Relaxed crystal structures

CeAl4C4 (I4/m), relaxed in r2SCAN:
{"group": "I4/m", "cell": {"a": 8.178, "c": 3.315}, "sites": [["Ce", "2a", 0, 0, 0], ["Al", "8h", 0.1807, 0.358, 0], ["C", "8h", 0.4111, 0.2479, 0]]}

LaAl4C3N (Cm), relaxed in r2SCAN:
{"group": "Cm", "cell": {"a": 11.625, "b": 3.35, "c": 8.313, "beta": 136.03}, "sites": [["La", "2a", 0, 0, 0], ["Al", "2a", 0.1785, 0, 0.8308], ["Al", "2a", 0.636, 0, 0.4652], ["Al", "2a", 0.8178, 0, 0.1962], ["Al", "2a", 0.3577, 0, 0.5556], ["N", "2a", 0.4028, 0, 0.189], ["C", "2a", 0.7567, 0, 0.3645], ["C", "2a", 0.5968, 0, 0.8551], ["C", "2a", 0.2333, 0, 0.6557]]}

Y2Al3C3N (P-6m2), relaxed in r2SCAN:
{"group": "P-6m2", "cell": {"a": 3.416, "c": 11.629}, "sites": [["Y", "2g", 0, 0, 0.3718], ["Al", "1c", "1/3", "2/3", 0], ["Al", "2i", "2/3", "1/3", 0.1721], ["C", "1e", "2/3", "1/3", 0], ["C", "2h", "1/3", "2/3", 0.2329], ["N", "1f", "2/3", "1/3", 0.5]]}

YN (P63/mmc), relaxed in r2SCAN:
{"group": "P6_3/mmc", "cell": {"a": 3.402, "c": 5.971}, "sites": [["Y", "2a", 0, 0, 0], ["N", "2c", "1/3", "2/3", 0.25]]}
